Relaxed point defects in HgZnSeS (R3m)

Each is one defect in a periodic cell, named by the atoms that it adds and removes. Nearby atoms may have rearranged, and its site needn't be the most stable one. Unless it was free, the lattice is the bulk crystal's, which may come from another functional.

One S vacancy (Hg12S11Se12Zn12, charge +2), relaxed in r2SCAN+rVV10:
47
Lattice="-8.1373 2.349 -6.6719 -2.0343 -8.2217 -6.6719 -10.1717 1.1745 6.6719" pbc="T T T"
Zn -10.179 -3.477 -10.092
Se -12.21 -4.711 -9.391
Se -8.161 -4.712 -9.396
Hg -12.587 -4.455 -6.877
Hg -7.737 -4.466 -6.901
Hg -10.147 -1.122 -6.76
Hg -4.057 -4.712 -6.654
Hg -6.114 -1.156 -6.657
Hg -16.224 -4.728 -6.579
Hg -14.163 -1.128 -6.625
Hg -8.152 2.345 -6.634
S -16.246 -2.332 -5.761
S -14.172 -5.946 -5.692
S -6.144 -5.913 -5.704
S -12.134 -2.353 -5.675
S -8.195 -2.364 -5.705
S -10.19 1.167 -5.71
Zn -16.274 -2.356 -3.47
Zn -14.222 -5.827 -3.382
Zn -6.128 -5.83 -3.405
Zn -12.25 -2.39 -3.364
Zn -8.111 -2.4 -3.406
Zn -4.071 -2.353 -3.412
Zn -10.228 1.138 -3.411
Zn -6.069 1.144 -3.42
Zn -14.302 1.153 -3.364
Zn -10.16 -5.869 -2.782
Se -2.026 -3.505 -2.68
Se -12.244 -0.021 -2.68
Se -8.148 -0.004 -2.719
Se -4.047 -0.004 -2.684
Se -8.112 -7.073 -2.599
Se -14.278 -3.521 -2.621
Se -10.179 -3.494 -2.599
Se -6.089 -3.518 -2.605
Se -16.294 -0.042 -2.623
Hg -8.117 -0.452 -0.203
Hg -12.289 -0.046 -0.091
Hg -4.01 0.001 -0.093
Hg -10.173 -3.458 0.091
S -12.205 -4.698 0.951
S -14.275 -1.192 0.961
S -10.204 -1.074 0.982
S -6.068 -1.107 0.997
S -16.278 2.351 0.952
Zn -10.126 -1.184 3.293
Se -10.182 1.168 4.051

One S vacancy (Hg12S11Se12Zn12, charge -2), relaxed in r2SCAN+rVV10:
47
Lattice="-8.1373 2.349 -6.6719 -2.0343 -8.2217 -6.6719 -10.1717 1.1745 6.6719" pbc="T T T"
Hg -10.104 -5.791 -13.212
Zn -10.28 -3.562 -10.096
Se -8.189 -4.719 -9.395
Se -12.202 -4.708 -9.118
Hg -16.214 -4.765 -6.797
Hg -8.573 -5.274 -6.691
Hg -4.119 -4.726 -6.699
Hg -6.264 -1.362 -6.696
Hg -14.16 -1.212 -6.718
Hg -10.182 -1.25 -6.62
S -6.151 -5.873 -5.756
S -14.124 -5.735 -5.78
S -8.222 -2.724 -5.837
S -16.29 -2.398 -5.783
S -10.157 1.152 -5.755
S -12.217 -2.47 -5.745
Hg -11.394 -5.052 -5.517
Zn -14.307 -5.853 -3.487
Zn -16.334 -2.378 -3.471
Zn -8.168 -2.389 -3.531
Zn -12.237 -2.253 -3.458
Zn -14.272 1.187 -3.493
Zn -6.167 1.152 -3.498
Zn -5.983 -5.929 -3.444
Zn -4.067 -2.35 -3.442
Zn -10.138 1.275 -3.425
Zn -10.319 -5.757 -3.261
Se -8.22 -6.986 -2.789
Se -8.164 -0.064 -2.751
Se -14.269 -3.497 -2.675
Se -6.113 -3.543 -2.712
Se -2.028 -3.517 -2.665
Se -16.31 -0.018 -2.686
Se -4.108 0.008 -2.667
Se -12.23 0.075 -2.654
Se -10.214 -3.412 -2.529
Hg -4.097 -0.049 0.023
Hg -12.2 0.125 0.023
Hg -7.917 0.639 0.028
Hg -10.024 -3.24 0.131
S -16.244 2.226 0.85
S -12.16 -4.57 0.924
S -14.232 -1.152 0.907
S -6.193 -1.208 0.881
S -9.999 -0.861 0.92
Zn -10.184 -1.125 3.223
Se -10.264 1.187 4.123

One S vacancy (Hg12S11Se12Zn12, charge -1, atomic moments summing to 0.7 μB), relaxed in r2SCAN+rVV10:
47
Lattice="-8.1373 2.349 -6.6719 -2.0343 -8.2217 -6.6719 -10.1717 1.1745 6.6719" pbc="T T T"
Zn -10.202 -3.562 -10.119
Se -12.222 -4.698 -9.284
Se -8.193 -4.731 -9.271
Hg -4.232 -4.734 -6.691
Hg -6.221 -1.286 -6.683
Hg -16.094 -4.731 -6.621
Hg -20.241 -4.636 -6.589
Hg -10.186 -1.196 -6.64
Hg -14.203 -1.138 -6.642
Hg -8.759 -5.062 -6.506
Hg -11.575 -4.965 -6.447
S -14.002 -5.853 -5.776
S -6.331 -5.814 -5.764
S -8.204 -2.578 -5.77
S -12.214 -2.474 -5.783
S -10.146 1.191 -5.777
S -16.314 -2.364 -5.735
Zn -14.247 -5.861 -3.472
Zn -6.06 -5.854 -3.456
Zn -12.25 -2.333 -3.496
Zn -8.105 -2.327 -3.46
Zn -14.246 1.133 -3.483
Zn -10.116 1.208 -3.452
Zn -16.354 -2.396 -3.414
Zn -4.05 -2.346 -3.42
Zn -6.146 1.167 -3.448
Zn -10.161 -5.872 -2.976
Se -8.113 -7.076 -2.654
Se -14.27 -3.523 -2.67
Se -10.19 -3.494 -2.663
Se -6.094 -3.515 -2.651
Se -2.013 -3.53 -2.666
Se -16.287 -0.03 -2.666
Se -12.198 0.003 -2.696
Se -4.062 0.013 -2.668
Se -8.142 -0.015 -2.617
Hg -10.125 -3.357 0.034
Hg -12.212 -0.014 -0.029
Hg -4.09 0.005 0.027
Hg -8.049 0.68 0.205
S -12.237 -4.595 0.896
S -14.246 -1.175 0.928
S -6.213 -1.105 0.899
S -10.024 -0.983 0.892
S -16.198 2.279 0.896
Zn -10.16 -1.194 3.196
Se -10.18 1.165 4.035

One Se vacancy (Hg12S12Se11Zn12, charge +2), loosely relaxed in r2SCAN+rVV10:
47
Lattice="-8.1373 2.349 -6.6719 -2.0343 -8.2217 -6.6719 -10.1717 1.1745 6.6719" pbc="T T T"
Zn -10.692 -3.254 -10.286
Se -12.244 -4.746 -9.275
Hg -16.172 -4.714 -6.721
Hg -12.203 -4.618 -6.635
Hg -10.244 -1.2 -6.642
Hg -8.099 -4.673 -5.984
S -14.214 -5.891 -5.732
S -10.213 -5.894 -5.72
S -6.006 -5.911 -5.731
S -16.331 -2.377 -5.725
S -12.276 -2.317 -5.689
S -8.122 -2.242 -5.728
S -10.203 1.159 -5.729
Zn -15.751 -2.052 -3.595
Zn -6.13 0.603 -3.605
Zn -14.251 -5.899 -3.451
Zn -10.247 -5.917 -3.394
Zn -6.108 -5.906 -3.401
Zn -12.164 -2.352 -3.384
Zn -4.069 -2.352 -3.381
Zn -8.177 -2.333 -3.399
Zn -14.222 1.218 -3.387
Zn -10.205 1.154 -3.447
Se -8.168 -7.023 -2.659
Se -10.172 -3.563 -2.658
Se -6.125 -3.532 -2.695
Se -12.219 -0.005 -2.657
Se -14.194 -3.567 -2.624
Se -2.039 -3.512 -2.611
Se -8.197 -0.006 -2.599
Se -4.059 -0.013 -2.613
Se -16.288 0.056 -2.635
Hg -6.159 -3.554 -0.104
Hg -10.136 -3.424 -0.05
Hg -12.189 0.01 -0.055
Hg -14.14 -3.46 -0.004
Hg -8.068 -0.033 0.043
Hg -4.128 -0.047 0.026
Hg -0.065 -0.034 -0.026
Hg -16.17 0.061 -0.005
S -12.134 -4.732 0.928
S -10.174 -1.142 0.942
S -16.27 2.433 0.935
S -14.217 -1.16 0.984
S -6.111 -1.249 0.981
Zn -10.199 -1.174 3.222
Se -10.222 1.146 4.033

One Se vacancy (Hg12S12Se11Zn12, charge -2), relaxed in r2SCAN+rVV10:
47
Lattice="-8.1373 2.349 -6.6719 -2.0343 -8.2217 -6.6719 -10.1717 1.1745 6.6719" pbc="T T T"
Hg -10.133 -5.846 -13.274
Zn -10.207 -3.387 -9.901
Se -12.279 -4.666 -9.287
Hg -8.23 -4.735 -8.922
Hg -16.28 -4.784 -6.667
Hg -12.052 -4.75 -6.594
Hg -10.01 -1.239 -6.478
Hg -4.23 -4.804 -6.423
Hg -6.289 -1.261 -6.447
S -9.915 -5.717 -5.784
S -6.463 -5.688 -5.793
S -8.166 -2.75 -5.79
S -14.202 -5.857 -5.678
S -16.337 -2.388 -5.705
S -12.237 -2.345 -5.686
S -10.183 1.174 -5.677
Zn -10.189 -5.879 -3.512
Zn -6.16 -5.87 -3.522
Zn -8.156 -2.391 -3.52
Zn -15.953 -2.185 -3.492
Zn -14.247 -5.889 -3.371
Zn -12.218 -2.365 -3.382
Zn -4.057 -2.331 -3.36
Zn -14.255 1.164 -3.385
Zn -10.134 1.198 -3.366
Zn -5.984 1.106 -3.252
Se -8.172 -7.061 -2.628
Se -10.193 -3.543 -2.621
Se -6.124 -3.536 -2.641
Se -8.133 -0.062 -2.624
Se -12.205 -0.003 -2.611
Se -14.23 -3.549 -2.526
Se -2.055 -3.424 -2.505
Se -3.993 -0.053 -2.506
Se -16.29 0.001 -2.542
Hg -10.254 -3.488 0.011
Hg -6.103 -3.518 -0.023
Hg -12.209 -0.006 0.043
Hg -8.101 0.174 0.069
Hg -4.045 0.181 0.192
S -14.248 -1.17 1.002
S -6.115 -1.196 0.983
S -10.131 -1.148 0.99
S -12.235 -4.678 1.109
S -16.269 2.314 1.093
Zn -10.193 -1.188 3.296
Se -10.148 1.18 4.071

One Se vacancy (Hg12S12Se11Zn12, charge -1, atomic moments summing to 0.5 μB), loosely relaxed in r2SCAN+rVV10:
47
Lattice="-8.1373 2.349 -6.6719 -2.0343 -8.2217 -6.6719 -10.1717 1.1745 6.6719" pbc="T T T"
Hg -10.156 -5.859 -13.317
Zn -10.304 -3.393 -9.985
Se -12.289 -4.679 -9.274
Hg -8.282 -4.778 -8.872
Hg -16.243 -4.759 -6.678
Hg -12.042 -4.736 -6.56
Hg -10 -1.25 -6.457
Hg -4.226 -4.781 -6.409
Hg -6.26 -1.264 -6.42
S -9.902 -5.71 -5.797
S -6.452 -5.673 -5.798
S -8.141 -2.746 -5.793
S -14.196 -5.851 -5.677
S -16.336 -2.386 -5.678
S -12.234 -2.336 -5.68
S -10.187 1.17 -5.694
Zn -10.178 -5.876 -3.519
Zn -6.164 -5.862 -3.52
Zn -8.151 -2.404 -3.514
Zn -15.926 -2.16 -3.471
Zn -14.26 -5.88 -3.37
Zn -12.219 -2.361 -3.375
Zn -14.254 1.168 -3.378
Zn -10.143 1.196 -3.383
Zn -4.049 -2.331 -3.345
Zn -6.056 1 -3.32
Se -8.17 -7.056 -2.627
Se -10.193 -3.547 -2.626
Se -6.115 -3.533 -2.635
Se -8.163 -0.074 -2.605
Se -12.205 0 -2.61
Se -14.227 -3.55 -2.502
Se -2.047 -3.46 -2.504
Se -16.29 0.014 -2.512
Se -4.021 -0.034 -2.505
Hg -10.208 -3.466 -0.002
Hg -6.106 -3.523 -0.024
Hg -12.189 0.009 0.031
Hg -8.089 0.172 0.11
Hg -4.054 0.191 0.212
S -14.22 -1.158 1.015
S -6.11 -1.202 0.988
S -10.128 -1.145 0.995
S -16.271 2.342 1.049
S -12.212 -4.688 1.055
Zn -10.192 -1.195 3.301
Se -10.156 1.181 4.046

One interstitial S atom (Hg12S13Se12Zn12, charge -2), relaxed in r2SCAN+rVV10:
49
Lattice="-8.1373 2.349 -6.6719 -2.0343 -8.2217 -6.6719 -10.1717 1.1745 6.6719" pbc="T T T"
Zn -10.134 -3.517 -10.2
Se -8.162 -4.707 -9.35
Se -12.21 -4.609 -9.341
Hg -12.07 -4.551 -6.759
Hg -8.093 -4.669 -6.711
Hg -16.189 -4.7 -6.581
Hg -14.269 -1.188 -6.595
Hg -6.134 -1.16 -6.556
Hg -10.274 -1.126 -6.648
Hg -4.08 -4.725 -6.54
S -6.149 -6.017 -5.81
S -14.113 -5.859 -5.838
S -8.283 -2.312 -5.81
S -10.133 -5.846 -5.72
S -16.261 -2.342 -5.658
S -10.01 1.271 -5.509
S -12.259 -2.503 -5.415
Zn -14.216 -5.744 -3.55
Zn -6.216 -5.951 -3.503
Zn -8.263 -2.412 -3.502
Zn -6.085 1.212 -3.526
Zn -10.162 -5.874 -3.416
Zn -16.269 -2.352 -3.342
Zn -4.057 -2.34 -3.253
Zn -10.077 1.232 -3.253
Zn -12.221 -2.381 -3.183
Zn -14.268 1.17 -3.187
Se -6.336 -3.658 -2.911
Se -1.828 -3.58 -2.891
Se -4.02 0.213 -2.889
Se -8.065 -0.048 -2.672
Se -12.165 0.02 -2.564
Se -8.182 -7.053 -2.546
Se -10.197 -3.569 -2.545
Se -14.275 -3.511 -2.518
Se -16.284 -0.038 -2.53
S -4.16 -2.405 -0.959
Hg -7.947 0.052 -0.086
Hg -4.076 -0.111 0.017
Hg -10.13 -3.446 0.091
Hg -12.307 -0.056 0.081
S -12.163 -4.763 0.848
S -10.099 -1.068 0.832
S -16.313 2.424 0.849
S -14.312 -1.209 1.048
S -6.26 -1.137 1.252
Zn -10.052 -1.21 3.119
Se -10.19 1.169 3.881
Hg -10.256 1.131 6.453

One interstitial S atom (Hg12S13Se12Zn12, charge -1, atomic moments summing to 0.7 μB), loosely relaxed in r2SCAN+rVV10:
49
Lattice="-8.1373 2.349 -6.6719 -2.0343 -8.2217 -6.6719 -10.1717 1.1745 6.6719" pbc="T T T"
Zn -10.13 -3.526 -10.136
Se -8.141 -4.696 -9.32
Se -12.195 -4.649 -9.338
Hg -8.084 -4.666 -6.683
Hg -12.11 -4.616 -6.738
Hg -10.258 -1.159 -6.742
Hg -16.208 -4.715 -6.613
Hg -4.081 -4.725 -6.552
Hg -14.32 -1.219 -6.575
Hg -6.136 -1.164 -6.565
S -6.137 -6 -5.769
S -14.146 -5.857 -5.786
S -8.264 -2.312 -5.769
S -10.132 -5.845 -5.717
S -16.28 -2.351 -5.659
S -10.09 1.222 -5.62
S -12.221 -2.48 -5.48
Zn -6.178 -5.985 -3.458
Zn -14.176 -5.735 -3.497
Zn -8.274 -2.36 -3.458
Zn -6.091 1.217 -3.464
Zn -10.161 -5.872 -3.417
Zn -16.261 -2.341 -3.339
Zn -4.026 -2.316 -3.334
Zn -10.127 1.202 -3.336
Zn -12.212 -2.371 -3.237
Zn -14.254 1.174 -3.244
Se -6.321 -3.648 -2.923
Se -1.811 -3.56 -2.837
Se -3.997 0.218 -2.835
Se -8.093 -0.016 -2.665
Se -8.178 -7.057 -2.56
Se -10.2 -3.562 -2.557
Se -12.174 0.016 -2.584
Se -14.255 -3.49 -2.528
Se -16.255 -0.026 -2.537
S -4.281 -2.48 -1.051
Hg -4.096 -0.085 -0.074
Hg -8.02 0.049 -0.061
Hg -10.155 -3.455 0.062
Hg -12.257 -0.025 0.052
S -12.172 -4.74 0.909
S -10.113 -1.097 0.885
S -16.296 2.404 0.909
S -14.279 -1.191 1.012
S -6.222 -1.12 1.185
Zn -10.023 -1.177 3.173
Se -10.171 1.181 3.942
Hg -10.21 1.156 6.535

One interstitial Se atom (Hg12S12Se13Zn12, charge -2), relaxed in r2SCAN+rVV10:
49
Lattice="-8.1373 2.349 -6.6719 -2.0343 -8.2217 -6.6719 -10.1717 1.1745 6.6719" pbc="T T T"
Zn -10.137 -3.513 -10.207
Se -8.173 -4.712 -9.351
Se -12.211 -4.599 -9.343
Hg -12.046 -4.507 -6.773
Hg -8.117 -4.684 -6.728
Hg -16.186 -4.73 -6.567
Hg -10.248 -1.136 -6.593
Hg -6.154 -1.134 -6.554
Hg -4.069 -4.756 -6.537
Hg -14.315 -1.217 -6.49
S -14.086 -5.841 -5.855
S -6.158 -6.004 -5.805
S -8.273 -2.328 -5.806
S -10.141 -5.851 -5.722
S -16.304 -2.367 -5.642
S -9.987 1.282 -5.482
S -12.256 -2.519 -5.361
Zn -14.217 -5.73 -3.572
Zn -6.231 -5.954 -3.494
Zn -8.271 -2.42 -3.496
Zn -6.078 1.209 -3.533
Zn -10.156 -5.868 -3.418
Zn -4.03 -2.327 -3.378
Zn -16.282 -2.358 -3.328
Zn -10.058 1.239 -3.228
Zn -12.226 -2.388 -3.135
Zn -14.28 1.169 -3.143
Se -6.332 -3.655 -2.982
Se -1.822 -3.572 -2.932
Se -4.009 0.212 -2.928
Se -8.052 -0.054 -2.673
Se -12.158 0.026 -2.57
Se -8.188 -7.049 -2.531
Se -10.194 -3.573 -2.529
Se -14.29 -3.515 -2.51
Se -16.3 -0.046 -2.524
Se -4.191 -2.425 -0.97
Hg -7.897 0.051 -0.1
Hg -10.152 -3.43 0.106
Hg -4.069 -0.088 0.075
Hg -12.272 -0.036 0.079
S -12.159 -4.787 0.842
S -10.07 -1.053 0.816
S -16.332 2.44 0.844
S -14.305 -1.204 0.964
S -6.271 -1.128 1.304
Zn -10.045 -1.207 3.101
Se -10.19 1.174 3.853
Hg -10.283 1.115 6.41

One interstitial Hg atom (Hg13S12Se12Zn12, charge +2), loosely relaxed in r2SCAN+rVV10:
49
Lattice="-8.1373 2.349 -6.6719 -2.0343 -8.2217 -6.6719 -10.1717 1.1745 6.6719" pbc="T T T"
Zn -10.204 -3.477 -10.132
Se -8.075 -4.663 -9.5
Se -12.105 -4.732 -9.191
Hg -9.082 -5.241 -7.339
Hg -10.312 -1.152 -6.767
Hg -12.421 -4.689 -6.57
Hg -16.258 -4.625 -6.636
Hg -14.185 -1.143 -6.582
Hg -7.032 -4.076 -5.706
S -10.223 1.145 -5.664
S -5.794 -6.055 -5.578
S -14.345 -5.95 -5.65
S -12.185 -2.376 -5.647
S -16.225 -2.325 -5.635
S -8.142 -2.017 -5.583
S -10.38 -5.993 -5.547
Zn -6.073 1.124 -3.459
Zn -14.198 -5.889 -3.36
Zn -4.083 -2.362 -3.379
Zn -10.165 1.167 -3.354
Zn -16.107 -2.258 -3.346
Zn -12.162 -2.336 -3.345
Zn -14.209 1.211 -3.346
Zn -5.983 -5.924 -3.24
Zn -10.064 -5.809 -3.23
Zn -8.115 -2.234 -3.245
Se -2.028 -3.515 -2.663
Se -4.054 -0.003 -2.665
Se -8.066 -7.031 -2.581
Se -14.186 -3.542 -2.635
Se -10.125 -3.47 -2.582
Se -16.261 0.049 -2.639
Se -12.201 0.005 -2.625
Se -6.093 -3.525 -2.55
Se -8.107 0.089 -2.525
Hg -13.959 -3.469 -0.069
Hg -4.127 -0.132 -0.099
Hg -16.104 0.206 -0.069
Hg -10.087 -3.543 0.034
Hg -0.102 -0.056 -0.03
Hg -12.245 -0.02 -0.031
Hg -8.24 -0.187 0.097
S -12.127 -4.768 0.945
S -16.302 2.445 0.946
S -14.292 -1.202 0.984
S -10.292 -1.227 1.021
S -6.119 -1.144 1.024
Zn -10.164 -1.136 3.311
Se -10.116 1.203 4.042

One interstitial Zn atom (Hg12S12Se12Zn13, charge +2), relaxed in r2SCAN+rVV10:
49
Lattice="-8.1373 2.349 -6.6719 -2.0343 -8.2217 -6.6719 -10.1717 1.1745 6.6719" pbc="T T T"
Zn -10.232 -3.563 -10.03
Se -12.249 -4.743 -9.3
Se -8.175 -4.72 -9.341
Hg -8.374 -4.84 -6.785
Hg -12.299 -4.779 -6.692
Hg -16.265 -4.681 -6.686
Hg -10.239 -1.074 -6.71
Hg -14.164 -1.127 -6.254
S -14.319 -5.934 -5.686
S -10.28 -5.934 -5.662
S -6.125 -5.797 -5.692
S -16.283 -2.355 -5.71
S -12.128 -2.433 -5.714
S -8.084 -2.41 -5.695
S -10.14 1.19 -5.666
Zn -6.095 -3.518 -5.089
Zn -14.26 -5.914 -3.385
Zn -10.21 -5.9 -3.363
Zn -16.32 -2.385 -3.404
Zn -12.197 -2.398 -3.402
Zn -10.226 1.137 -3.361
Zn -6.159 1.142 -3.356
Zn -14.282 1.202 -3.404
Zn -6.135 -5.93 -3.335
Zn -8.205 -2.348 -3.338
Zn -4.029 -2.327 -3.325
Se -14.27 -3.546 -2.707
Se -16.305 -0.03 -2.707
Se -12.28 -0.042 -2.691
Se -8.181 -7.057 -2.62
Se -10.2 -3.563 -2.623
Se -2.039 -3.568 -2.622
Se -8.189 -0.017 -2.627
Se -4.105 0.013 -2.622
Se -6.118 -3.531 -2.528
Hg -14.03 -3.625 -0.158
Hg -16.261 0.231 -0.16
Hg -12.101 0.059 -0.125
Hg -12.169 -7.028 -0.038
Hg -10.148 -3.527 -0.019
Hg -4.012 -0.112 -0.038
Hg -8.258 -0.037 -0.019
S -12.173 -4.731 1.014
S -14.315 -1.216 0.987
S -10.263 -1.217 0.988
S -6.137 -1.062 0.957
S -16.284 2.389 1.016
Zn -10.209 -1.184 3.289
Se -10.21 1.146 4.04

S in place of one Hg atom (Hg11S13Se12Zn12, charge +2), loosely relaxed in r2SCAN+rVV10:
48
Lattice="-8.1373 2.349 -6.6719 -2.0343 -8.2217 -6.6719 -10.1717 1.1745 6.6719" pbc="T T T"
S -10.194 -5.882 -12.951
Zn -10.182 -3.602 -9.92
Se -12.239 -4.686 -9.205
Se -8.109 -4.68 -9.216
Hg -16.179 -4.552 -6.87
Hg -10.114 -1.311 -6.824
Hg -8.093 -4.671 -6.567
Hg -12.257 -4.67 -6.54
S -10.174 -5.876 -5.792
S -14.37 -5.862 -5.744
S -6.022 -5.879 -5.687
S -16.3 -2.364 -5.666
S -12.179 -2.264 -5.726
S -8.106 -2.275 -5.684
S -9.918 1.328 -5.645
Zn -10.295 -5.945 -3.502
Zn -14.21 -5.913 -3.439
Zn -6.103 -5.899 -3.378
Zn -4.129 -2.382 -3.416
Zn -12.195 -2.314 -3.417
Zn -8.157 -2.342 -3.375
Zn -14.204 1.169 -3.418
Zn -16.261 -2.346 -3.349
Zn -10.092 1.218 -3.268
Zn -6.188 1.208 -3.248
Se -8.2 -7.045 -2.746
Se -10.204 -3.58 -2.746
Se -14.21 -3.541 -2.687
Se -6.141 -3.548 -2.654
Se -2.055 -3.54 -2.735
Se -16.271 0.03 -2.688
Se -12.164 0.026 -2.697
Se -4.1 -0.007 -2.738
Se -8.146 -0.041 -2.531
Hg -10.014 -3.538 -0.195
Hg -4.175 0.125 -0.157
Hg -14.313 -3.419 -0.103
Hg -16.231 -0.094 -0.101
Hg -12.085 0.07 -0.086
Hg -6.12 -3.53 -0.037
Hg -8.154 -0.062 0.135
S -10.235 -1.305 0.922
S -6.023 -1.19 0.945
S -14.181 -1.132 0.938
S -12.21 -5.055 1.033
S -16.588 2.531 1.035
Zn -10.185 -1.135 3.226
Se -10.216 1.143 3.951

S in place of one Hg atom (Hg11S13Se12Zn12, charge +1, atomic moments summing to 0.7 μB), loosely relaxed in r2SCAN+rVV10:
48
Lattice="-8.1373 2.349 -6.6719 -2.0343 -8.2217 -6.6719 -10.1717 1.1745 6.6719" pbc="T T T"
S -9.872 -5.698 -12.909
Zn -10.167 -3.6 -9.924
Se -12.236 -4.751 -9.313
Se -8.107 -4.683 -9.184
Hg -16.108 -4.534 -6.848
Hg -12.229 -4.751 -6.676
Hg -14.161 -1.127 -6.658
Hg -10.203 -1.148 -6.741
Hg -8.07 -4.653 -6.528
S -10.162 -5.863 -5.751
S -14.322 -5.892 -5.735
S -6.043 -5.919 -5.707
S -12.194 -2.397 -5.733
S -16.238 -2.329 -5.663
S -8.148 -2.265 -5.706
S -10.218 1.149 -5.734
Zn -10.313 -5.956 -3.454
Zn -10.233 1.134 -3.451
Zn -14.246 -5.934 -3.422
Zn -6.095 -5.884 -3.403
Zn -12.211 -2.36 -3.429
Zn -4.125 -2.38 -3.393
Zn -8.144 -2.34 -3.402
Zn -14.252 1.179 -3.429
Zn -16.27 -2.352 -3.349
Zn -6.169 1.213 -3.253
Se -8.186 -7.035 -2.728
Se -14.225 -3.567 -2.667
Se -10.189 -3.575 -2.73
Se -2.075 -3.567 -2.698
Se -16.305 0.032 -2.671
Se -12.256 -0.028 -2.671
Se -4.129 -0.013 -2.698
Se -6.145 -3.548 -2.628
Se -8.196 -0.004 -2.639
Hg -9.943 -3.464 -0.177
Hg -14.312 -3.48 -0.078
Hg -16.276 -0.069 -0.079
Hg -12.178 0.018 -0.068
Hg -4.066 -0.04 -0.07
Hg -8.201 0.013 0.001
S -10.232 -1.237 0.936
S -6.144 -1.138 0.938
S -11.99 -4.89 1.034
S -14.24 -1.17 0.957
S -16.334 2.633 1.035
Zn -10.229 -1.144 3.249
Se -10.245 1.135 4.017

Se in place of one Hg atom (Hg11S12Se13Zn12, charge +2), loosely relaxed in r2SCAN+rVV10:
48
Lattice="-8.1373 2.349 -6.6719 -2.0343 -8.2217 -6.6719 -10.1717 1.1745 6.6719" pbc="T T T"
Se -10.192 -5.883 -13.121
Zn -10.184 -3.59 -9.961
Se -8.123 -4.686 -9.253
Se -12.234 -4.698 -9.25
Hg -16.153 -4.581 -6.796
Hg -10.144 -1.278 -6.776
Hg -12.225 -4.679 -6.597
Hg -8.115 -4.683 -6.606
S -14.31 -5.884 -5.719
S -10.175 -5.878 -5.743
S -6.058 -5.881 -5.695
S -16.284 -2.355 -5.664
S -12.198 -2.301 -5.722
S -8.124 -2.305 -5.692
S -10.084 1.231 -5.692
Zn -14.256 -5.869 -3.411
Zn -10.215 -5.893 -3.445
Zn -6.107 -5.892 -3.388
Zn -4.112 -2.372 -3.415
Zn -16.263 -2.348 -3.353
Zn -12.197 -2.329 -3.418
Zn -8.15 -2.347 -3.384
Zn -14.226 1.174 -3.416
Zn -10.125 1.201 -3.311
Zn -6.175 1.205 -3.293
Se -8.176 -7.053 -2.694
Se -10.196 -3.55 -2.693
Se -14.217 -3.529 -2.66
Se -6.129 -3.542 -2.659
Se -2.057 -3.546 -2.707
Se -16.27 0.016 -2.658
Se -12.184 0.017 -2.695
Se -4.104 -0.002 -2.713
Se -8.151 -0.026 -2.578
Hg -10.032 -3.505 -0.12
Hg -14.299 -3.446 -0.057
Hg -16.243 -0.075 -0.053
Hg -12.122 0.044 -0.089
Hg -4.16 0.082 -0.112
Hg -6.109 -3.524 -0.041
Hg -8.142 -0.032 0.078
S -14.192 -1.142 0.944
S -12.196 -4.882 0.978
S -10.219 -1.245 0.951
S -6.061 -1.191 0.951
S -16.431 2.459 0.975
Zn -10.177 -1.193 3.259
Se -10.203 1.153 3.946

Se in place of one Zn atom (Hg12S12Se13Zn11, charge +2), loosely relaxed in r2SCAN+rVV10:
48
Lattice="-8.1373 2.349 -6.6719 -2.0343 -8.2217 -6.6719 -10.1717 1.1745 6.6719" pbc="T T T"
Hg -10.158 -5.866 -13.247
Zn -10.18 -3.525 -10.079
Se -12.195 -4.727 -9.306
Se -8.154 -4.711 -9.34
Hg -7.9 -4.567 -6.773
Hg -12.352 -4.59 -6.716
Hg -10.13 -1.123 -6.735
Hg -16.269 -4.684 -6.487
S -14.219 -5.937 -5.727
S -6.093 -5.903 -5.705
S -16.217 -2.311 -5.723
S -12.147 -2.337 -5.706
S -8.158 -2.333 -5.712
S -10.182 1.169 -5.697
S -10.135 -5.862 -5.642
Se -10.165 -5.874 -3.451
Zn -14.321 -5.869 -3.429
Zn -6.019 -5.826 -3.42
Zn -16.276 -2.355 -3.417
Zn -12.271 -2.354 -3.421
Zn -4.074 -2.357 -3.409
Zn -8.044 -2.301 -3.429
Zn -14.275 1.122 -3.416
Zn -10.207 1.155 -3.399
Zn -6.109 1.162 -3.408
Se -2.066 -3.553 -2.658
Se -14.261 -3.549 -2.655
Se -16.305 -0.012 -2.658
Se -12.237 -0.019 -2.663
Se -4.107 -0.018 -2.66
Se -7.993 -7.092 -2.561
Se -6.092 -3.52 -2.624
Se -10.134 -3.371 -2.574
Se -8.156 0.02 -2.637
Hg -8.113 -0.201 -0.05
Hg -12.279 -0.047 -0.061
Hg -4.006 0.009 -0.064
Hg -14.246 -3.51 -0.038
Hg -6.009 -3.474 -0.006
Hg -16.264 -0.021 -0.039
Hg -10.158 -3.527 0.153
S -10.212 -1.132 0.947
S -12.233 -4.689 0.956
S -14.272 -1.196 0.963
S -6.059 -1.137 0.969
S -16.281 2.313 0.955
Zn -10.207 -1.257 3.243
Se -10.378 1.05 4.1
